Relaxed point defects in Cd2STe (R3m)

Each is one defect in a periodic cell, named by the atoms that it adds and removes. Nearby atoms may have rearranged, and its site needn't be the most stable one. Unless it was free, the lattice is the bulk crystal's, which may come from another functional.

Cd in place of one Te atom (Cd25S12Te11, charge +3, atomic moments summing to 0.5 μB), relaxed in r2SCAN+rVV10:
48
Lattice="-8.7333 2.5211 -7.1642 -2.1833 -8.8238 -7.1642 -10.9166 1.2605 7.1642" pbc="T T T"
S -10.877 -6.288 -11.762
Cd -10.978 -3.772 -11.101
Te -4.215 -7.459 -8.353
Te -6.576 -3.83 -8.325
Te -15.398 -3.678 -8.346
Te -10.924 -3.717 -8.29
Te -8.669 -0.025 -8.324
Cd -8.784 -5.049 -7.187
Cd -13.186 -4.922 -7.225
Cd -17.289 -5.121 -7.065
Cd -4.418 -5 -7.09
Cd -6.513 -1.386 -7.108
Cd -15.158 -1.201 -7.107
Cd -10.984 -1.246 -7.096
Cd -8.906 2.433 -7.044
S -13.144 -4.998 -4.668
S -13.049 2.538 -4.662
S -17.509 -5.039 -4.613
S -8.755 -5.029 -4.638
S -4.404 -5.044 -4.597
S -19.666 -1.297 -4.607
S -15.258 -1.262 -4.608
S -6.565 -1.265 -4.615
S -10.891 -1.211 -4.6
Cd -10.96 -6.205 -4.4
Cd -15.179 1.246 -4.088
Cd -15.307 -6.313 -3.996
Cd -6.58 -6.322 -4.003
Cd -17.44 -2.512 -3.966
Cd -13.05 -2.485 -3.987
Cd -8.753 -2.505 -3.979
Cd -4.41 -2.541 -3.952
Cd -6.563 1.22 -3.893
Cd -10.903 1.291 -3.903
Te -13.158 -2.529 -1.165
Te -15.294 1.237 -1.195
Te -8.692 -2.648 -1.146
Te -4.31 -2.436 -1.146
Te -6.506 1.237 -1.084
Te -10.871 1.336 -1.092
Cd -8.719 -0.078 -0.094
Cd -12.992 -0.013 -0.002
Cd -4.228 0.085 -0.028
Cd -10.948 -3.413 0.127
S -13.153 0.009 2.507
S -8.753 0.01 2.581
Cd -11.045 -1.296 3.149
Cd -8.729 0.665 5.272

Cd in place of one Te atom (Cd25S12Te11, charge -1, atomic moments summing to 0.5 μB), relaxed in r2SCAN+rVV10:
48
Lattice="-8.7333 2.5211 -7.1642 -2.1833 -8.8238 -7.1642 -10.9166 1.2605 7.1642" pbc="T T T"
S -10.883 -6.281 -11.682
Cd -10.966 -3.765 -11.031
Te -15.716 -3.848 -8.336
Te -6.592 -3.81 -8.329
Te -3.95 -7.665 -8.17
Te -11.081 -3.636 -8.23
Te -8.612 0.412 -8.165
Cd -8.888 -5.13 -7.464
Cd -13.387 -4.967 -7.308
Cd -4.412 -5.1 -7.238
Cd -6.623 -1.277 -7.236
Cd -10.771 -1.054 -7.191
Cd -17.968 -5.154 -6.887
Cd -20.953 -4.53 -6.923
S -8.657 -4.998 -4.95
S -13.191 -5.008 -4.794
S -4.391 -5.048 -4.672
S -6.568 -1.28 -4.669
S -15.26 -1.247 -4.693
S -10.898 -1.246 -4.656
S -13.076 2.53 -4.658
S -17.428 -5.082 -4.422
S -19.663 -1.202 -4.424
Cd -10.936 -6.309 -4.224
Cd -6.619 -6.267 -4.029
Cd -8.739 -2.6 -4.025
Cd -17.426 -2.496 -3.966
Cd -13.089 -2.546 -3.981
Cd -4.382 -2.531 -3.995
Cd -15.295 1.283 -3.98
Cd -10.909 1.264 -3.963
Cd -6.566 1.209 -3.863
Cd -15.215 -6.318 -3.828
Cd -10.388 -6.005 -1.685
Te -9.009 -2.865 -1.168
Te -4.387 -2.53 -1.15
Te -13.089 -2.532 -1.133
Te -6.507 1.046 -1.062
Te -15.288 1.274 -1.131
Te -10.88 1.277 -1.14
Cd -6.606 -3.816 -0.076
Cd -8.807 -0.29 -0.136
Cd -13.089 0.007 0.002
Cd -4.116 0.026 -0.029
Cd -11.265 -4.164 0.276
S -8.747 -0.094 2.377
S -13.098 0 2.544
Cd -10.895 -1.191 3.341

One interstitial Cd atom (Cd49S24Te24, charge +2), relaxed in r2SCAN+rVV10:
97
Lattice="4.3666 -12.6054 -7.1642 8.7333 -10.0843 7.1642 -10.9166 -11.3449 0" pbc="T T T"
Cd -6.479 -23.911 -7.137
S -2.198 -23.943 -4.619
S -4.367 -20.178 -4.622
S -0.013 -20.177 -4.621
S -2.195 -16.395 -4.575
S 2.174 -16.386 -4.641
S 6.543 -16.377 -4.566
S -0.003 -12.615 -4.637
S 4.356 -12.611 -4.635
S 2.187 -8.833 -4.566
Cd -0.014 -25.204 -3.955
Cd 2.164 -21.44 -3.955
Cd -4.366 -25.184 -3.929
Cd -6.527 -21.442 -3.928
Cd -2.189 -21.432 -3.929
Cd -4.387 -17.671 -3.912
Cd -0.001 -17.669 -3.947
Cd 4.347 -17.662 -3.948
Cd -2.196 -13.861 -3.935
Cd 2.175 -13.873 -3.948
Cd -0.023 -10.096 -3.944
Te 4.361 -25.18 -1.154
Te 6.514 -21.427 -1.169
Te -6.541 -13.834 -1.15
Te -2.21 -6.339 -1.173
Te 2.228 -28.993 -1.148
Te 0.006 -25.228 -1.147
Te -2.165 -21.416 -1.113
Te 2.187 -21.424 -1.146
Te 10.907 -21.288 -1.119
Te 4.359 -17.659 -1.143
Te 8.71 -17.683 -1.13
Te -4.388 -17.637 -1.117
Te 0.013 -17.634 -1.143
Te -2.18 -13.865 -1.133
Te 2.169 -13.869 -1.143
Te 6.541 -13.878 -1.116
Te -4.375 -10.092 -1.135
Te -0.033 -10.095 -1.141
Te 4.341 -10.093 -1.115
Te 2.129 -6.311 -1.134
Te 0.121 -2.602 -1.127
Cd -4.363 -22.685 -0.072
Cd 4.39 -30.267 0.024
Cd -2.174 -26.491 -0.043
Cd 2.196 -26.465 -0.014
Cd 0.025 -22.707 -0.029
Cd 4.348 -22.677 0.022
Cd 8.645 -22.648 0.03
Cd -2.176 -18.875 -0.03
Cd 2.177 -18.912 -0.002
Cd 6.517 -18.928 0.014
Cd -4.364 -15.108 -0.006
Cd -0.008 -15.126 0.004
Cd 4.341 -15.143 -0.024
Cd -2.208 -11.355 0.01
Cd 2.14 -11.353 -0.018
Cd -6.55 -11.327 0.029
Cd -4.369 -7.592 0.03
Cd -0.045 -7.59 0.009
Cd 4.335 -7.555 -0.035
Cd -2.184 -3.882 0.026
Cd 0.025 -29.988 0.13
Cd 6.305 -26.615 0.125
Cd -8.495 -15.246 0.131
S 2.19 -26.487 2.513
S 0.038 -22.686 2.505
S 4.365 -22.693 2.536
S -2.162 -18.878 2.507
S 2.181 -18.913 2.522
S 6.538 -18.927 2.528
S 4.346 -15.167 2.507
S 8.739 -15.175 2.493
S -4.38 -15.114 2.522
S -0.014 -15.126 2.529
S -2.207 -11.346 2.53
S 2.128 -11.334 2.511
S -0.027 -7.562 2.523
S 4.323 -7.533 2.5
S 6.543 -11.346 2.564
Cd -2.034 -24.044 3.109
Cd -4.376 -19.992 3.114
Cd 4.2 -12.694 3.125
Cd 0.025 -27.724 3.223
Cd 2.206 -23.978 3.193
Cd 0.01 -20.162 3.18
Cd 4.354 -20.177 3.221
Cd -6.531 -16.368 3.224
Cd -2.201 -16.357 3.194
Cd 2.147 -16.405 3.193
Cd 6.542 -16.414 3.177
Cd -0.048 -12.617 3.189
Cd 2.148 -8.811 3.179
Cd 6.545 -11.349 5.163
Te 0.02 -20.161 5.999
Te 2.201 -16.414 6.016
Te 4.239 -12.682 6.047

Te in place of one Cd atom (Cd47S24Te25, charge +2), relaxed in r2SCAN+rVV10:
96
Lattice="4.3666 -12.6054 -7.1642 8.7333 -10.0843 7.1642 -10.9166 -11.3449 0" pbc="T T T"
S -2.17 -16.395 -4.661
S -2.2 -23.94 -4.625
S -4.369 -20.188 -4.612
S 0.02 -20.154 -4.635
S 2.207 -16.364 -4.596
S 6.554 -16.368 -4.608
S 0.026 -12.605 -4.594
S 2.195 -8.838 -4.596
S 4.376 -12.606 -4.384
Cd -0.001 -25.206 -3.975
Cd -2.153 -21.411 -3.954
Cd 2.188 -21.433 -3.955
Cd -4.35 -17.644 -3.977
Cd -2.176 -13.886 -3.959
Cd -4.344 -25.211 -3.854
Cd 4.378 -17.66 -3.943
Cd 0.006 -17.641 -3.949
Cd -0.013 -10.075 -3.932
Cd -6.54 -21.42 -3.84
Cd 2.183 -13.868 -3.829
Te 10.851 -21.41 -1.289
Te 2.186 -29.026 -1.171
Te 0.016 -25.255 -1.167
Te 4.389 -25.219 -1.154
Te -4.4 -17.629 -1.169
Te -6.556 -13.83 -1.195
Te -2.196 -13.848 -1.151
Te -4.418 -10.022 -1.151
Te -2.166 -21.438 -1.145
Te 2.248 -21.432 -1.147
Te 6.639 -21.411 -1.128
Te 8.759 -17.728 -1.133
Te 0.013 -17.626 -1.145
Te 4.388 -17.639 -1.136
Te 6.584 -13.915 -1.063
Te -0.041 -10.074 -1.125
Te -2.123 -6.239 -1.128
Te 2.122 -6.223 -1.145
Te 2.164 -13.87 -1.041
Te 4.331 -10.033 -1.047
Cd -4.375 -22.694 -0.066
Cd 0.05 -22.716 -0.1
Cd -2.197 -18.885 -0.097
Cd -2.127 -26.544 -0.004
Cd 2.213 -26.487 -0.031
Cd 6.546 -26.516 -0.021
Cd 4.439 -22.699 -0.025
Cd 2.195 -18.903 -0.043
Cd 6.533 -18.9 0.038
Cd -6.602 -18.821 -0.009
Cd -4.376 -15.112 -0.033
Cd -0.05 -15.123 0.024
Cd 4.361 -15.136 0.031
Cd -6.506 -11.374 0.044
Cd -2.245 -11.331 -0.016
Cd 2.136 -11.33 0.023
Cd 0.011 -7.579 0.035
Cd -4.308 -7.502 0.012
Cd 0.046 -30.22 0.071
Cd 4.346 -30.205 0.057
Cd 8.709 -22.778 0.079
Cd -8.649 -15.086 0.061
Cd -2.233 -3.754 0.076
S 2.193 -26.484 2.496
S 0.02 -22.708 2.451
S 4.389 -22.693 2.504
S -2.195 -18.893 2.455
S 2.183 -18.908 2.495
S -4.384 -15.118 2.495
S -0.027 -15.125 2.545
S 8.74 -15.143 2.529
S 6.533 -11.357 2.488
S -2.203 -11.337 2.508
S 2.163 -11.341 2.548
S 0.013 -7.564 2.549
S 4.355 -7.546 2.523
S 6.54 -18.901 2.556
S 4.349 -15.139 2.557
Cd -2.179 -23.947 2.94
Cd -4.37 -20.171 2.934
Cd -0.011 -20.177 2.909
Cd 2.222 -23.969 3.136
Cd 0.027 -27.73 3.201
Cd 4.361 -20.187 3.19
Cd -6.538 -16.37 3.212
Cd -2.21 -16.366 3.164
Cd 2.151 -16.385 3.192
Cd 6.533 -16.384 3.213
Cd -0.032 -12.596 3.198
Cd 4.331 -12.617 3.169
Cd 2.18 -8.834 3.214
Te 0.062 -20.13 5.844
Te 8.743 -12.65 5.884
Te 2.179 -16.449 6.017
Te 4.37 -12.625 6.001
Te -2.172 -21.403 6.993
